Relaxed crystal structures

NaLuP2S6 (P-1), relaxed in r2SCAN:
{"group": "P-1", "cell": {"a": 6.839, "b": 7.043, "c": 9.269, "alpha": 86.8, "beta": 87.64, "gamma": 88.15}, "sites": [["Na", "2i", 0.031, 0.1074, 0.228], ["Lu", "2i", 0.4644, 0.6165, 0.2387], ["P", "2i", 0.1537, 0.5358, 0.5217], ["P", "2i", 0.4335, 0.8924, 0.9354], ["S", "2i", 0.1634, 0.5259, 0.7405], ["S", "2i", 0.1996, 0.7968, 0.0565], ["S", "2i", 0.2048, 0.7919, 0.4236], ["S", "2i", 0.3302, 0.3339, 0.4325], ["S", "2i", 0.355, 0.3199, 0.0581], ["S", "2i", 0.3758, 0.0244, 0.7437]]}

AuPS4 (C2/m), relaxed in r2SCAN:
{"group": "C2/m", "cell": {"a": 7.856, "b": 7.974, "c": 12.369, "beta": 104.46}, "sites": [["Au", "2a", 0, 0, 0], ["Au", "2c", 0, 0, 0.5], ["P", "4i", 0.0213, 0, 0.2536], ["S", "4i", 0.1927, 0, 0.8815], ["S", "4i", 0.2158, 0, 0.1707], ["S", "8j", 0.0293, 0.1948, 0.3626]]}

AuPS4 (Ibam), relaxed in r2SCAN:
{"group": "Ibam", "cell": {"a": 9.254, "b": 5.973, "c": 12.388}, "sites": [["Au", "4c", 0, 0, 0], ["P", "4a", 0, 0, 0.25], ["S", "16k", 0.1162, 0.1892, 0.1428]]}

AuPS4 (C2/c), relaxed in r2SCAN:
{"group": "C2/c", "cell": {"a": 13.188, "b": 9.438, "c": 5.865, "beta": 110.73}, "sites": [["Au", "4c", 0.25, 0.25, 0], ["P", "4e", 0, 0.7481, 0.25], ["S", "8f", 0.0991, 0.3659, 0.0411], ["S", "8f", 0.1156, 0.1372, 0.6719]]}

Tl3PS6 (P1), relaxed in r2SCAN:
{"group": "P1", "cell": {"a": 8.271, "b": 5.915, "c": 7.767, "alpha": 92.91, "beta": 83.06, "gamma": 127.14}, "sites": [["Tl", "1a", 0.594, 0.33, 0.182], ["Tl", "1a", 0.4577, 0.8875, 0.7816], ["Tl", "1a", -0.0381, -0.2474, 0.6781], ["P", "1a", 0.0301, 0.2402, 0.0326], ["S", "1a", 0.2715, 0.302, 0.8802], ["S", "1a", 0.0371, 0.5855, 1.0422], ["S", "1a", 0.7555, 0.8812, 0.9797], ["S", "1a", 0.6277, 0.6776, 0.492], ["S", "1a", 0.0916, 0.1817, 0.2815], ["S", "1a", 0.8533, 0.1089, 0.4495]]}

Tl3PS6 (C2), relaxed in r2SCAN:
{"group": "I2", "cell": {"a": 8.009, "b": 8.527, "c": 8.341, "beta": 103.56}, "sites": [["P", "2a", 0, 0, 0], ["Tl", "2a", 0, 0.5777, 0], ["Tl", "2b", 0.5, 0.7964, 0], ["Tl", "2b", 0.5, 0.3368, 0], ["S", "4c", 0.1248, 0.1723, 0.8847], ["S", "4c", 0.1692, 0.8737, 0.1648], ["S", "4c", 0.2837, 0.0438, 0.7738]]}
